Relaxed structures: F-43m CdSe(110) on P3121 Te(10-10)

3 cells of CdSe(110) on 3 of Te(10-10), with [1-1-2] along [1-21-3]; the film is strained by +3.4% and −2.6% in the plane and −0.8% along its normal. The learned potential PET-MAD placed the film on the substrate, for up to three pairs of terminations. DFT then relaxed up to 6 Å on each side of the interface, with the rest of the substrate held and the rest of the film rigid, and the same atoms of each slab alone.

The interface (33 Cd, 33 Se and 54 Te atoms), relaxed in r2SCAN+rVV10:
120
Lattice="4.4666 5.9503 0 -8.9331 5.9503 0 0 0 60.48" pbc="T T F"
Te -6.184 5.838 7.326
Te -1.718 5.838 7.326
Te 2.749 5.838 7.326
Te 1.069 1.902 8.239
Te -3.398 7.852 8.239
Te 1.069 7.852 8.239
Te -1.65 3.876 9.351
Te 2.817 3.876 9.351
Te -1.65 9.826 9.351
Te -8.361 5.936 11.247
Te -3.894 5.936 11.247
Te 0.573 5.936 11.247
Te -1.185 1.983 12.26
Te -5.651 7.934 12.26
Te -1.185 7.934 12.26
Te -3.874 3.967 13.286
Te 0.592 3.967 13.286
Te -3.874 9.917 13.286
Te -6.107 5.95 15.102
Te -1.641 5.95 15.102
Te 2.826 5.95 15.102
Te 1.048 1.983 16.129
Te -3.418 7.934 16.129
Te 1.048 7.934 16.129
Te -1.641 3.967 17.155
Te 2.826 3.967 17.155
Te -1.641 9.917 17.155
Te -8.341 5.95 18.971
Te -3.874 5.95 18.971
Te 0.592 5.95 18.971
Te -1.185 1.983 19.997
Te -5.651 7.934 19.997
Te -1.185 7.934 19.997
Te -3.874 3.967 21.023
Te 0.592 3.967 21.023
Te -3.874 9.917 21.023
Te -6.107 5.95 22.839
Te -1.641 5.95 22.839
Te 2.826 5.95 22.839
Te 1.048 1.983 23.865
Te -3.418 7.934 23.865
Te 1.048 7.934 23.865
Te -1.618 3.978 24.872
Te 2.824 3.989 24.862
Te -1.648 9.94 24.883
Te -8.452 5.991 26.619
Te -3.866 5.947 26.787
Te 0.589 6.07 26.766
Te -1.32 1.997 27.689
Te -5.753 7.901 27.688
Te -1.303 7.991 27.83
Te 0.65 3.922 28.576
Te -4.074 9.987 28.618
Te -4.059 4.043 28.828
Se -0.129 1.1 31.311
Se -1.73 5.152 31.397
Se -3.091 9.046 31.557
Cd 0.325 3.618 31.778
Cd -7.1 5.586 32.079
Cd -1.1 7.527 32.118
Cd 3.018 6.662 33.544
Se 2.131 4.16 33.622
Cd -2.995 4.715 33.627
Cd -4.575 8.671 33.676
Se -5.245 6.127 33.786
Se 0.787 8.115 33.764
Se -0.071 1.177 35.793
Cd 0.708 3.713 35.824
Se -1.535 5.14 35.819
Se -3.039 9.097 35.821
Cd -6.792 5.684 35.896
Cd -0.796 7.672 35.862
Se 2.199 4.149 37.97
Cd -3.012 4.696 37.971
Se -5.246 6.133 37.97
Cd 2.944 6.68 37.971
Se 0.71 8.116 37.97
Cd -4.501 8.663 37.971
Se -0.035 1.174 40.115
Cd 0.71 3.704 40.115
Se -1.523 5.141 40.115
Cd -6.734 5.688 40.115
Cd -0.779 7.671 40.115
Se -3.012 9.108 40.115
Se 2.199 4.149 42.259
Cd -3.012 4.696 42.259
Se -5.246 6.133 42.259
Cd 2.944 6.68 42.259
Se 0.71 8.116 42.259
Cd -4.501 8.663 42.259
Se -0.035 1.174 44.403
Cd 0.71 3.704 44.403
Se -1.523 5.141 44.403
Cd -6.734 5.688 44.403
Cd -0.779 7.671 44.403
Se -3.012 9.108 44.403
Se 2.199 4.149 46.547
Cd -3.012 4.696 46.547
Se -5.246 6.133 46.547
Cd 2.944 6.68 46.547
Se 0.71 8.116 46.547
Cd -4.501 8.663 46.547
Cd 0.661 3.701 48.631
Cd -6.783 5.685 48.631
Cd -0.827 7.668 48.631
Se -0.082 1.166 48.726
Se -1.571 5.133 48.726
Se -3.06 9.1 48.726
Se 2.178 4.142 50.772
Se -5.266 6.125 50.772
Se 0.69 8.108 50.772
Cd -3.029 4.684 50.95
Cd 2.926 6.667 50.95
Cd -4.518 8.65 50.95
Cd 0.241 3.591 52.396
Cd -7.203 5.574 52.396
Cd -1.247 7.558 52.396
Se -0.191 1.16 53.146
Se -1.68 5.126 53.146
Se -3.169 9.093 53.146

The strained slab of F-43m CdSe(110) alone (33 Cd and 33 Se atoms), relaxed in r2SCAN+rVV10:
66
Lattice="4.4666 5.9503 0 -8.9331 5.9503 0 0 0 35.84" pbc="T T F"
Se -0.183 1.169 7.031
Se -1.672 5.137 7.033
Se -3.16 9.107 7.032
Cd 0.25 3.602 7.779
Cd -7.191 5.59 7.784
Cd -1.239 7.57 7.782
Cd -3.022 4.701 9.229
Cd 2.934 6.685 9.228
Cd -4.514 8.669 9.226
Se 2.183 4.162 9.408
Se -5.257 6.144 9.412
Se 0.698 8.125 9.409
Se -0.076 1.18 11.454
Cd 0.667 3.714 11.546
Se -1.566 5.147 11.454
Cd -6.778 5.696 11.548
Cd -0.823 7.682 11.546
Se -3.057 9.113 11.451
Se 2.203 4.156 13.633
Cd -3.008 4.703 13.633
Se -5.242 6.14 13.633
Cd 2.948 6.687 13.633
Se 0.714 8.123 13.633
Cd -4.497 8.67 13.633
Se -0.031 1.181 15.777
Cd 0.714 3.711 15.777
Se -1.52 5.148 15.777
Cd -6.73 5.695 15.777
Cd -0.775 7.678 15.777
Se -3.008 9.115 15.777
Se 2.203 4.156 17.921
Cd -3.008 4.703 17.921
Se -5.242 6.14 17.921
Cd 2.948 6.687 17.921
Se 0.714 8.123 17.921
Cd -4.497 8.67 17.921
Se -0.031 1.181 20.065
Cd 0.714 3.711 20.065
Se -1.52 5.148 20.065
Cd -6.73 5.695 20.065
Cd -0.775 7.678 20.065
Se -3.008 9.115 20.065
Se 2.203 4.156 22.21
Cd -3.008 4.703 22.21
Se -5.242 6.14 22.21
Cd 2.948 6.687 22.21
Se 0.714 8.123 22.21
Cd -4.497 8.67 22.21
Cd 0.665 3.708 24.294
Cd -6.779 5.692 24.294
Cd -0.823 7.675 24.294
Se -0.078 1.173 24.388
Se -1.567 5.14 24.388
Se -3.056 9.107 24.388
Se 2.182 4.149 26.434
Se -5.262 6.132 26.434
Se 0.693 8.116 26.434
Cd -3.025 4.691 26.613
Cd 2.93 6.674 26.613
Cd -4.514 8.658 26.613
Cd 0.245 3.598 28.059
Cd -7.199 5.581 28.059
Cd -1.244 7.565 28.059
Se -0.187 1.167 28.809
Se -1.676 5.133 28.809
Se -3.165 9.1 28.809
